Relaxed structures from a DFT study of these cases:
- In in place of one Si atom in the top plane of the Si-terminated C54-TiSi2(111) surface; axes a < b < c
- In in place of one Si atom 0.6 Å below the Si-terminated C54-TiSi2(111) surface; axes a < b < c
- In in place of one Si atom 3.1 Å below the Si-terminated C54-TiSi2(111) surface; axes a < b < c
- In in place of one Si atom 4.4 Å below the Si-terminated C54-TiSi2(111) surface; axes a < b < c

They can include metastable forms, forms that only their symmetry keeps from distorting, and reference structures, such as a clean host or a free molecule. Many lattices were held, and may come from another functional. Learned potentials proposed many of the starting structures, and made any amorphous part.

A slab (1 In, 35 Si and 18 Ti atoms), relaxed in rev-vdW-DF2 with the first 15 atoms held:
54
Lattice="7.6399 0 0 -3.5942 8.9087 0 0 0 24.4" pbc="T T F"
Si 1.923 2.756 5.5
Si -1.822 5.725 5.5
Si 2.073 8.695 5.5
Si 4.988 2.775 6.434
Si 1.243 5.744 6.434
Si -2.502 8.714 6.434
Ti 3.425 0.784 6.756
Ti -0.319 3.754 6.756
Ti 3.576 6.724 6.756
Ti 6.49 0.804 7.689
Ti 2.746 3.773 7.689
Ti -0.999 6.743 7.689
Si 1.183 1.783 8.011
Si 5.079 4.752 8.011
Si 1.334 7.722 8.011
Si 4.257 1.82 8.927
Si 0.51 4.798 8.928
Si 4.411 7.767 8.928
Si -1.109 2.86 9.208
Si 2.787 5.831 9.21
Si -0.954 8.793 9.223
Si 1.948 2.849 10.14
Si -1.811 5.848 10.149
Si 2.098 8.796 10.143
Ti 0.391 0.865 10.503
Ti 4.279 3.831 10.492
Ti 0.539 6.806 10.504
Ti 3.435 0.9 11.432
Ti -0.313 3.882 11.409
Ti 3.59 6.853 11.418
Si 5.778 1.847 11.713
Si 2.035 4.811 11.707
Si -1.705 7.812 11.783
Si 1.236 1.912 12.704
Si 5.128 4.867 12.68
Si 1.384 7.863 12.701
Si 3.509 2.932 12.972
Si -0.251 5.908 12.982
Si 3.664 8.875 12.993
Si -1.043 2.96 13.736
Si 2.82 5.918 13.717
Si -0.896 8.869 13.963
Ti 5.047 0.988 14.318
Ti 1.266 3.961 14.344
Ti -2.508 6.874 14.3
Ti 0.448 1.06 15.133
Ti 4.367 3.97 15.12
Ti 0.655 6.931 15.124
Si 2.784 2.029 15.427
Si -0.981 5.097 15.483
Si 2.95 8.058 15.522
Si 6.487 2.751 16.099
Si 2.773 5.699 16.068
In -1.094 8.479 16.793

A slab (1 In, 35 Si and 18 Ti atoms), relaxed in rev-vdW-DF2 with the first 15 atoms held:
54
Lattice="7.6399 0 0 -3.5942 8.9087 0 0 0 24.4" pbc="T T F"
Si 1.923 2.756 5.5
Si -1.822 5.725 5.5
Si 2.073 8.695 5.5
Si 4.988 2.775 6.434
Si 1.243 5.744 6.434
Si -2.502 8.714 6.434
Ti 3.425 0.784 6.756
Ti -0.319 3.754 6.756
Ti 3.576 6.724 6.756
Ti 6.49 0.804 7.689
Ti 2.746 3.773 7.689
Ti -0.999 6.743 7.689
Si 1.183 1.783 8.011
Si 5.079 4.752 8.011
Si 1.334 7.722 8.011
Si 4.26 1.821 8.928
Si 0.512 4.8 8.93
Si 4.407 7.765 8.927
Si -1.109 2.857 9.208
Si 2.788 5.831 9.218
Si -0.957 8.796 9.213
Si 1.94 2.857 10.138
Si -1.802 5.835 10.141
Si 2.097 8.796 10.146
Ti 0.387 0.858 10.501
Ti 4.278 3.837 10.493
Ti 0.541 6.808 10.513
Ti 3.444 0.902 11.414
Ti -0.314 3.883 11.402
Ti 3.582 6.856 11.434
Si 5.782 1.846 11.717
Si 2.036 4.817 11.741
Si -1.714 7.794 11.741
Si 1.23 1.905 12.672
Si 5.115 4.883 12.683
Si 1.389 7.846 12.744
Si 3.502 2.942 12.957
Si -0.24 5.894 12.98
Si 3.654 8.859 13.059
Si -1.053 2.958 13.737
Si 2.698 0 13.782
Si 2.818 5.927 13.783
Ti 5.011 1.012 14.286
Ti 1.267 3.903 14.322
Ti -2.45 6.896 14.316
Ti 0.513 1.119 15.115
Ti 4.363 3.967 15.126
Ti 0.559 6.924 15.157
Si 2.821 2.026 15.448
Si -0.983 5.03 15.44
Si 6.449 2.695 16.109
Si 2.604 5.521 16.098
Si -1.13 8.591 16.144
In 2.949 8.148 16.171

A slab (1 In, 35 Si and 18 Ti atoms), relaxed in rev-vdW-DF2 with the first 15 atoms held:
54
Lattice="7.6399 0 0 -3.5942 8.9087 0 0 0 24.4" pbc="T T F"
Si 1.923 2.756 5.5
Si -1.822 5.725 5.5
Si 2.073 8.695 5.5
Si 4.988 2.775 6.434
Si 1.243 5.744 6.434
Si -2.502 8.714 6.434
Ti 3.425 0.784 6.756
Ti -0.319 3.754 6.756
Ti 3.576 6.724 6.756
Ti 6.49 0.804 7.689
Ti 2.746 3.773 7.689
Ti -0.999 6.743 7.689
Si 1.183 1.783 8.011
Si 5.079 4.752 8.011
Si 1.334 7.722 8.011
Si 4.257 1.834 8.931
Si 0.509 4.792 8.922
Si 4.41 7.767 8.93
Si -1.103 2.859 9.214
Si 2.78 5.819 9.191
Si -0.947 8.799 9.222
Si 1.954 2.866 10.141
Si -1.794 5.819 10.137
Si 2.105 8.789 10.175
Ti 0.405 0.891 10.486
Ti 4.278 3.856 10.511
Ti 0.534 6.793 10.504
Ti 3.423 0.914 11.444
Ti -0.317 3.875 11.434
Ti 3.57 6.776 11.367
Si 5.738 1.902 11.696
Si 2.014 4.812 11.729
Si -1.714 7.767 11.708
Si 1.305 2.023 12.715
Si 5.136 4.901 12.714
Si 1.239 7.825 12.722
Si 3.547 2.943 13.034
Si -0.251 5.872 13.044
In 3.66 8.86 13.08
Si 2.854 5.94 13.74
Si -1.025 2.909 13.803
Si -0.982 8.895 13.778
Ti 1.298 3.976 14.405
Ti 4.939 0.98 14.451
Ti -2.435 6.849 14.484
Ti 4.417 4.039 15.158
Ti 0.649 6.972 15.174
Ti 0.53 1.131 15.333
Si 2.829 2.176 15.567
Si -0.906 5.08 15.564
Si 2.962 8.139 15.674
Si 2.822 5.781 16.104
Si -0.894 8.742 16.144
Si 6.461 2.768 16.187

A slab (1 In, 35 Si and 18 Ti atoms), relaxed in rev-vdW-DF2 with the first 15 atoms held:
54
Lattice="7.6399 0 0 -3.5942 8.9087 0 0 0 24.4" pbc="T T F"
Si 1.923 2.756 5.5
Si -1.822 5.725 5.5
Si 2.073 8.695 5.5
Si 4.988 2.775 6.434
Si 1.243 5.744 6.434
Si -2.502 8.714 6.434
Ti 3.425 0.784 6.756
Ti -0.319 3.754 6.756
Ti 3.576 6.724 6.756
Ti 6.49 0.804 7.689
Ti 2.746 3.773 7.689
Ti -0.999 6.743 7.689
Si 1.183 1.783 8.011
Si 5.079 4.752 8.011
Si 1.334 7.722 8.011
Si 4.268 1.815 8.917
Si 4.411 7.777 8.93
Si 0.519 4.798 8.954
Si -1.093 2.836 9.211
Si 2.808 5.846 9.23
Si -0.956 8.802 9.215
Si 1.975 2.781 10.09
Si -1.817 5.845 10.149
Si 2.099 8.807 10.144
Ti 0.393 0.849 10.54
Ti 4.344 3.793 10.513
Ti 0.502 6.861 10.489
Ti 3.438 0.91 11.44
Ti -0.433 3.849 11.424
Ti 3.638 6.94 11.446
Si 5.778 1.809 11.767
In 2.022 4.807 11.798
Si -1.684 7.801 11.768
Si 1.236 1.956 12.739
Si 5.087 4.902 12.748
Si 1.398 7.843 12.727
Si -0.271 5.908 13.033
Si 3.565 2.857 13.105
Si 3.681 8.889 13.058
Si 2.722 0.002 13.8
Si -1.052 2.963 13.796
Si 2.892 6.008 13.926
Ti 5.046 0.958 14.433
Ti -2.426 6.935 14.419
Ti 1.282 3.925 14.532
Ti 0.501 1.025 15.194
Ti 4.375 4.005 15.219
Ti 0.644 6.98 15.187
Si -0.941 5.082 15.549
Si 2.821 2.089 15.576
Si 2.973 8.016 15.571
Si -1.102 2.751 16.155
Si -0.967 8.67 16.164
Si 2.74 5.678 16.26
